Relaxed structures: P42/nmc HfO2(101) on R-3m RbLaO2(0001)

1 cell of HfO2(101) on 2 of RbLaO2(0001), with [010] along [11-20]; the film is strained by +4.4% and +2.9% in the plane and −3.5% along its normal. The learned potential PET-MAD placed the film on the substrate, for up to three pairs of terminations. DFT then relaxed up to 6 Å on each side of the interface, with the rest of the substrate held and the rest of the film rigid, and the same atoms of each slab alone.

The interface (14 Hf, 6 La, 40 O and 6 Rb atoms), relaxed in r2SCAN+rVV10:
66
Lattice="-1.8612 3.2237 0 -5.5835 -3.2237 0 0 0 53.76" pbc="T T F"
Rb -3.918 -0.114 6.761
O -1.978 -1.141 8.53
O -5.531 -1.044 8.721
La -1.863 1.077 9.655
La -3.742 -2.157 9.888
O -1.928 3.184 10.947
O -3.683 0.024 11.03
Rb -5.583 -1.075 13.001
Rb -1.861 -1.075 13.001
O -3.722 -2.149 15.055
O -1.861 1.075 15.055
La -3.722 0 16.246
La 0 0 16.246
O -5.583 -1.075 17.438
O -1.861 -1.075 17.438
Rb -3.722 -2.149 19.491
Rb -1.861 1.075 19.491
O -3.778 -0.027 21.487
O -5.527 -3.185 21.574
La -1.858 -1.067 22.603
La -5.602 -1.08 22.853
O -1.936 1.036 23.79
O -3.62 -2.079 23.979
Rb -3.558 0.11 25.679
O -2.208 -1.056 28.237
O -5.237 -1.239 28.591
Hf -5.363 0.834 29.073
Hf -1.586 0.673 29.234
O -1.869 2.744 29.7
O -3.447 0.284 30.058
O -3.873 -2.221 31.052
O -1.331 0.913 31.402
Hf -7.093 -0.305 31.884
Hf -3.425 -0.224 32.016
O -3.65 1.839 32.502
O -5.179 -0.905 32.808
O -1.759 3.012 33.928
O -3.194 0.033 34.238
Hf -3.386 2.074 34.72
Hf -5.282 -1.169 34.839
O -5.479 0.868 35.325
O -1.322 1.106 35.63
O -3.566 1.969 36.756
O -5.001 -1.01 37.067
Hf -5.194 1.031 37.548
Hf -1.506 1.011 37.667
O -7.286 -0.175 38.154
O -3.13 0.063 38.459
O -5.373 0.925 39.585
O -1.225 1.17 39.895
Hf -7.001 -0.013 40.377
Hf -3.313 -0.032 40.496
O -3.51 2.005 40.983
O -4.937 -0.981 41.288
O -7.107 -0.279 42.409
O -3.038 0.201 42.715
Hf -3.272 2.257 43.206
Hf -5.189 -0.896 43.34
O -5.362 1.117 43.813
O -0.969 1.039 44.186
O -3.254 1.777 45.173
O -4.81 -0.706 45.511
Hf -3.239 -1.859 45.987
Hf -1.341 1.178 46.176
O -7.031 0.05 46.659
O -2.656 -0.128 46.985

The strained slab of P42/nmc HfO2(101) alone (14 Hf and 28 O atoms), relaxed in r2SCAN+rVV10:
42
Lattice="-1.8612 3.2237 0 -5.5835 -3.2237 0 0 0 32" pbc="T T F"
O -2.198 -1.05 6.644
O -5.26 -1.241 6.967
Hf -5.359 0.85 7.45
Hf -1.603 0.679 7.634
O -1.888 2.747 8.104
O -3.46 0.271 8.448
O -3.879 -2.222 9.434
O -1.351 0.916 9.797
Hf -7.104 -0.294 10.272
Hf -3.442 -0.222 10.41
O -3.67 1.838 10.897
O -5.192 -0.913 11.197
O -1.773 3.012 12.32
O -3.208 0.033 12.631
Hf -3.4 2.074 13.112
Hf -5.296 -1.17 13.232
O -5.493 0.868 13.718
O -1.336 1.106 14.023
O -3.58 1.968 15.149
O -5.015 -1.01 15.459
Hf -5.207 1.031 15.941
Hf -1.52 1.011 16.06
O -7.3 -0.176 16.547
O -3.143 0.063 16.852
O -5.387 0.925 17.977
O -1.239 1.17 18.288
Hf -7.015 -0.013 18.77
Hf -3.327 -0.033 18.889
O -3.524 2.005 19.375
O -4.951 -0.981 19.68
O -7.121 -0.28 20.802
O -3.052 0.201 21.107
Hf -3.286 2.257 21.598
Hf -5.203 -0.896 21.733
O -5.376 1.116 22.206
O -0.983 1.039 22.578
O -3.268 1.777 23.565
O -4.824 -0.707 23.903
Hf -3.253 -1.859 24.38
Hf -1.355 1.178 24.569
O -7.045 0.05 25.052
O -2.67 -0.129 25.378
